Relaxed structures: amorphous Fe56Co16Si16B12

A learned potential made each cell by melting and quenching, and DFT then relaxed it at 0 K.

A cell of the glass, with its volume free (12 B, 16 Co, 56 Fe and 16 Si atoms), relaxed in r2SCAN:
100
Lattice="10.2899 0 0 0 10.2899 0 0 0 10.2899" pbc="T T T"
Fe 9.958 3.106 0.04
Fe 6.331 5.425 0.057
Fe 7.107 0.501 0.66
Si 3.675 8.348 0.729
Fe 8.443 8.798 0.766
Fe 0.375 5.199 0.958
Fe 6.208 8.052 1.147
Co 4.307 6.22 1.196
Fe 8.186 6.266 1.207
Fe 0.528 9.317 1.266
B 5.948 2.118 1.514
Fe 3.788 2.29 1.545
Si 2.745 4.613 1.469
Co 9.574 1.246 1.586
Fe 7.972 3.762 1.559
Fe 1.83 7.162 1.648
Fe 4.803 0.005 1.729
Si 2.287 0.457 1.78
Fe 1.411 2.689 2.104
B 9.936 3.692 2.096
Fe 5.493 4.04 2.139
B 6.08 6.186 2.065
Fe 9.925 7.249 2.462
Si 7.647 1.637 2.663
B 7.147 5.252 3.033
Fe 4.631 7.989 3.01
Fe 7.453 7.368 3.132
Fe 9.012 9.423 3.173
Co 6.674 9.692 3.212
B 0.788 8.764 3.277
Fe 1.097 4.855 3.386
Si 3.083 6.214 3.401
Co 3.382 3.776 3.512
Fe 9.107 5.224 3.535
Fe 0.713 0.669 3.647
Fe 3.179 1.279 3.827
Fe 5.595 1.527 3.777
Fe 9.608 2.81 3.825
Co 7.205 3.553 4.046
Fe 5.275 5.76 3.962
Si 2.332 9.284 4.478
Si 1.525 2.797 4.626
Fe 1.138 7.072 4.608
Fe 8.261 0.874 4.735
Fe 4.577 9.771 4.753
Si 5.128 3.532 4.88
Si 9.117 7.27 4.873
Si 6.152 7.993 4.926
Co 7.274 5.968 5.385
Fe 10.268 9.335 5.367
Fe 2.763 5.274 5.528
Fe 3.715 7.538 5.475
Si 8.58 4.109 5.775
Fe 10.01 1.743 5.989
Fe 6.62 10.139 6.002
Fe 2.208 0.794 6.132
Co 3.219 3.04 6.064
Fe 0.57 4.469 6.056
Si 4.781 1.423 6.185
Fe 6.986 2.482 6.337
Fe 5.059 5.244 6.388
B 8.788 10.045 6.539
Co 7.906 8.176 6.599
Fe 1.915 8.746 6.806
B 3.453 6.371 7.246
Fe 5.58 7.425 7.151
Fe 9.152 5.999 7.261
B 8.321 1.209 7.377
Fe 4.245 9.813 7.417
Co 1.403 6.597 7.537
Co 7.029 4.981 7.749
Si 9.917 8.247 7.664
Co 9.1 3.149 7.848
Co 5.265 3.328 7.832
B 6.433 9.151 7.789
Fe 0.127 0.253 7.854
Fe 1.199 2.476 7.882
Fe 2.843 4.418 7.908
Co 6.308 1.001 8.136
B 2.19 0.18 8.177
Fe 3.487 1.836 8.321
Fe 3.584 7.94 8.552
Co 8.153 9.695 8.587
Si 0.507 4.76 8.656
Co 4.75 5.714 8.711
Fe 7.365 7.287 9.001
Fe 1.531 8.692 9.352
Si 8.875 1.272 9.53
Fe 8.608 4.97 9.537
Fe 5.552 9.327 9.563
B 9.909 9.396 9.609
Fe 6.954 3.087 9.652
Fe 2.412 6.056 9.754
Fe 10.077 7.057 9.809
B 5.21 7.256 9.79
Fe 3.308 0.031 9.938
Fe 1.092 0.964 9.992
Si 5.129 1.476 9.988
Co 2.014 3.404 9.965
Fe 4.382 3.836 10.062

A cell of the glass, with its volume free (12 B, 16 Co, 56 Fe and 16 Si atoms), relaxed in r2SCAN:
100
Lattice="10.2908 0 0 0 10.2908 0 0 0 10.2908" pbc="T T T"
Fe 8.376 3.259 0.024
Fe 2.273 9.419 0.049
Co 4.731 9.59 0.045
Fe 5.947 3.215 0.328
Fe 9.309 0.926 0.421
B 4.082 7.651 0.403
Co 3.652 3.081 0.468
Si 2.127 4.787 0.488
Co 10.073 8.712 0.501
B 4.92 1.398 0.591
Fe 1.922 7.166 0.704
Fe 7.448 9.327 0.871
B 0.878 0.35 1.181
Si 10.018 4.807 1.309
Fe 5.95 7.174 1.323
Fe 1.077 2.654 1.361
Fe 3.093 0.908 1.489
Fe 7.675 5.128 1.48
Fe 3.681 6.098 1.907
Co 8.487 7.314 1.897
Fe 7.507 1.256 2.028
B 7.059 3.244 1.982
Si 5.538 10.28 2.07
Fe 3.944 8.576 2.3
Fe 9.143 2.968 2.431
Fe 5.434 4.654 2.441
Fe 1.725 9.234 2.482
Fe 5.188 2.26 2.606
Si 3.053 3.469 2.624
Fe 1.462 5.523 2.609
Fe 9.4 9.689 2.572
Si 0.289 7.459 2.653
Fe 1.223 1.175 3.201
Si 7.052 6.366 3.418
B 2.629 7.159 3.401
Fe 7.048 8.946 3.391
Fe 9.377 5.332 3.555
Fe 3.858 0.516 3.73
Fe 0.983 3.667 3.88
Co 4.824 6.944 3.922
Fe 9.011 1.231 4.05
Fe 7.13 3.342 4.004
Co 3.146 5.152 4.25
Fe 8.894 7.743 4.293
B 9.245 3.296 4.427
Fe 6.73 0.782 4.668
B 5.119 2.235 4.718
Co 3.107 2.523 4.741
Si 5.191 9.06 4.704
Fe 0.444 9.453 4.658
Fe 2.824 8.768 4.806
B 8.539 9.638 4.83
Si 5.304 4.806 4.885
Fe 0.915 6.553 4.937
B 2.3 0.644 5.127
Fe 0.62 1.956 5.426
Fe 6.428 6.941 5.685
Si 8.738 6.075 5.805
B 6.343 2.627 5.915
Co 10.077 4.295 5.916
Fe 4.517 0.59 6.156
Fe 8.377 2.629 6.197
Si 3.105 6.444 6.162
Fe 2.137 4.202 6.283
Fe 7.03 9.101 6.401
Co 9.075 0.395 6.517
Fe 6.926 4.656 6.532
Si 1.044 0.03 6.703
Fe 4.561 8.132 6.722
Fe 9.497 8.352 6.656
Fe 4.554 3.167 6.787
Fe 1.726 8.149 6.848
Co 2.555 1.736 7.044
Fe 6.712 1.026 7.219
Co 0.119 6.238 7.323
Fe 4.882 5.553 7.582
Fe 0.385 2.309 7.771
B 0.654 4.377 7.826
Co 7.756 6.744 7.789
Co 8.858 4.275 8.095
Fe 2.996 9.957 8.075
Fe 6.62 3.089 8.205
Si 5.429 9.761 8.219
Si 8.583 1.608 8.487
Fe 2.752 3.608 8.582
Fe 2.017 5.827 8.6
Co 8.046 9.46 8.722
Fe 3.41 7.7 8.752
Fe 0.219 10.202 8.801
Co 4.444 1.62 8.863
B 4.807 3.786 8.917
Si 0.818 7.884 8.934
Fe 5.833 7.625 9.091
Fe 6.724 5.247 9.389
Si 1.916 1.512 9.633
Fe 9.703 5.939 9.601
Co 0.48 3.686 9.665
Fe 6.746 0.968 9.84
Fe 4.269 5.579 9.963
Si 7.989 7.404 10.006

A cell of the glass, with its volume free (12 B, 16 Co, 56 Fe and 16 Si atoms), relaxed in r2SCAN:
100
Lattice="10.2955 0 0 0 10.2955 0 0 0 10.2955" pbc="T T T"
Fe 7.113 0.785 0.044
Fe 7.39 3.2 0.085
B 9.407 3.479 0.083
Fe 5.323 9.092 0.161
Co 9.517 1.37 0.483
Fe 1.511 8.322 0.526
Fe 4.319 5.324 0.614
Fe 7.454 7.314 0.556
Fe 4.312 1.05 0.841
Si 1.681 1.184 0.769
Fe 8.523 5.217 0.951
Si 3.709 7.527 1.024
Si 9.822 7.204 1.321
Fe 0.827 3.417 1.414
Fe 1.974 5.91 1.606
Fe 3.436 3.285 1.694
Co 8.174 9.227 1.785
Si 6.23 2.287 1.887
Fe 6.244 4.677 1.934
Fe 3.119 9.657 1.963
Fe 0.371 9.809 2.102
Fe 8.679 3.048 2.189
Si 6.045 10.098 2.236
B 0.149 1.652 2.323
Fe 5.757 7.711 2.256
Co 10.137 5.261 2.773
Co 2.175 1.515 3.002
B 7.985 4.822 2.955
Fe 4.16 6.025 3.038
Fe 8.004 6.854 2.987
Fe 8.658 0.891 3.217
Fe 4.614 1.371 3.26
Fe 0.156 7.829 3.444
Fe 2.209 4.306 3.508
Si 4.7 3.743 3.692
B 0.407 0.754 3.808
Si 2.114 6.777 3.913
Co 4.487 9.357 3.927
Fe 0.178 2.953 3.961
Co 7.377 9.075 4.019
Co 6.864 2.866 4.051
Fe 6.329 5.41 4.214
Fe 1.883 9.449 4.266
Si 5.792 7.592 4.696
B 3.342 0.634 4.784
Fe 8.676 4.508 4.762
B 8.744 2.42 4.882
Co 9.771 9.72 5.018
Co 3.33 2.665 5.067
Fe 0.514 5.388 5.094
Si 8.921 7.476 5.104
Si 7.577 0.644 5.3
B 1.578 3.635 5.399
Fe 1.355 1.467 5.464
Fe 5.339 1.564 5.525
Fe 3.47 7.866 5.524
Fe 3.061 5.296 5.728
Co 5.252 4.109 5.95
Fe 1.128 7.507 6.041
Fe 5.204 9.564 6.17
Si 7.297 5.349 6.398
Fe 7.491 2.801 6.522
Co 7.296 8.436 6.485
Fe 10.078 3.397 6.591
Co 5.264 6.613 6.711
Fe 1.376 9.745 6.814
Fe 9.524 0.999 6.86
Co 9.348 6.239 6.876
Fe 3.299 0.764 6.982
Fe 2.376 3.283 7.23
B 3.182 6.668 7.366
B 1.275 1.558 7.522
Fe 9.367 8.855 7.509
Fe 7.123 0.405 7.551
Si 4.712 2.579 7.593
Fe 1.224 5.428 7.778
Co 3.696 8.566 7.871
B 5.75 8.662 7.989
Fe 6.423 4.146 8.13
Fe 4.009 4.899 8.232
Fe 7.279 6.793 8.228
Si 1.134 8.082 8.467
Fe 8.619 2.253 8.649
Fe 8.834 4.652 8.59
Co 5.083 0.452 8.669
B 6.529 2.111 8.688
B 8.795 0.235 8.84
Fe 0.657 0.332 8.994
Fe 0.609 2.956 9.026
Fe 2.943 2.02 9.209
Fe 5.028 7.03 9.217
Co 9.459 7.003 9.248
Fe 7.367 8.962 9.168
Fe 2.604 6.581 9.431
Si 2.988 9.884 9.575
Si 2.453 4.23 9.915
Fe 5.04 3.098 9.993
Si 6.49 5.345 10
Fe 0.372 5.275 10.203
Fe 9.55 9.151 10.192

A cell of the glass, with its volume free (12 B, 16 Co, 56 Fe and 16 Si atoms), relaxed in r2SCAN:
100
Lattice="10.2877 0 0 0 10.2877 0 0 0 10.2877" pbc="T T T"
Fe 3.443 7.328 0.063
Si 1.431 1.935 0.198
Co 5.829 0.629 0.362
B 8.279 7.629 0.389
Fe 9.39 5.558 0.589
Fe 6.062 7.538 0.802
Si 4.387 2.676 1.033
Fe 1.397 4.125 1.043
Si 3.49 5.141 1.077
Fe 9.549 3.017 1.166
Si 7.008 5.423 1.257
Si 4.462 9.268 1.322
Fe 6.729 2.882 1.362
Fe 10.171 8.218 1.365
Fe 7.778 9.522 1.434
Fe 10.269 0.509 1.485
Fe 1.606 6.469 1.558
Fe 2.213 8.714 1.634
Fe 2.91 0.781 1.768
Co 4.222 7.083 2.455
Fe 8.35 7.197 2.494
Co 5.744 0.628 2.715
Fe 8.234 1.523 2.68
Fe 5.221 4.338 2.655
Fe 1.315 2.436 2.766
Fe 0.049 5.214 2.888
Fe 8.034 4.309 3.035
Si 6.143 8.687 3
Fe 3.898 2.325 3.335
B 9.672 3.03 3.269
Fe 2.56 4.568 3.352
Co 1.211 9.693 3.441
Si 9.181 9.686 3.368
Fe 6.504 6.377 3.494
Fe 3.739 9.495 3.646
B 2.442 0.928 3.921
Si 6.327 2.537 3.918
Fe 2.326 7.212 3.887
Fe 10.241 7.637 4.008
Si 4.422 5.827 4.391
Fe 0.075 1.349 4.462
Fe 7.795 8.39 4.824
Fe 7.563 0.56 4.897
Fe 0.393 3.929 4.905
Fe 8.812 5.865 4.917
B 0.772 5.954 4.917
Co 8.464 2.853 4.996
Co 5.277 8.027 4.977
Fe 4.94 0.755 5.111
Fe 6.626 4.62 5.164
Fe 4.329 3.56 5.258
Fe 2.258 2.265 5.479
B 6.836 6.732 5.521
Co 9.944 9.484 5.6
Fe 2.584 5.243 5.711
Fe 2.247 9.952 5.837
B 6.321 9.633 6.007
Co 1.21 7.537 6.11
Si 3.43 7.52 6.124
B 9.133 1.131 6.155
Fe 6.155 2.486 6.421
B 0.597 0.787 6.506
Fe 5.22 5.91 6.713
Fe 10.272 2.69 6.819
Si 8.708 4.325 6.826
Fe 9.062 7.411 6.825
B 7.425 5.958 6.925
Co 4.433 9.448 6.857
Co 0.4 5.419 7.034
Fe 6.625 7.993 7.18
Fe 3.968 1.558 7.251
Fe 8.257 9.866 7.349
Si 1.945 3.731 7.428
Si 4.46 3.875 7.646
Fe 8.058 2.138 7.737
Fe 0.586 9.282 7.824
Fe 6.69 4.357 7.872
Co 6.162 0.437 7.984
Fe 3.11 5.829 8.023
B 0.933 7.127 8.023
Co 1.737 1.477 8.088
B 2.879 10.115 8.101
Co 2.678 8.14 8.234
Si 9.937 1.075 8.7
Si 5.145 7.103 8.77
Fe 0.056 3.47 9.123
Fe 5.765 2.508 9.185
Fe 7.42 6.234 9.18
Co 9.618 7.236 9.17
Fe 4.594 9.3 9.245
Fe 7.109 8.873 9.37
Fe 3.033 3.519 9.491
Fe 1.255 5.65 9.505
Fe 3.639 1.131 9.679
Si 7.924 3.756 9.729
B 1.262 7.844 9.846
Co 9.377 9.449 9.829
Fe 5.286 4.886 9.886
Co 1.641 9.91 9.946
Fe 8.008 1.196 10.075
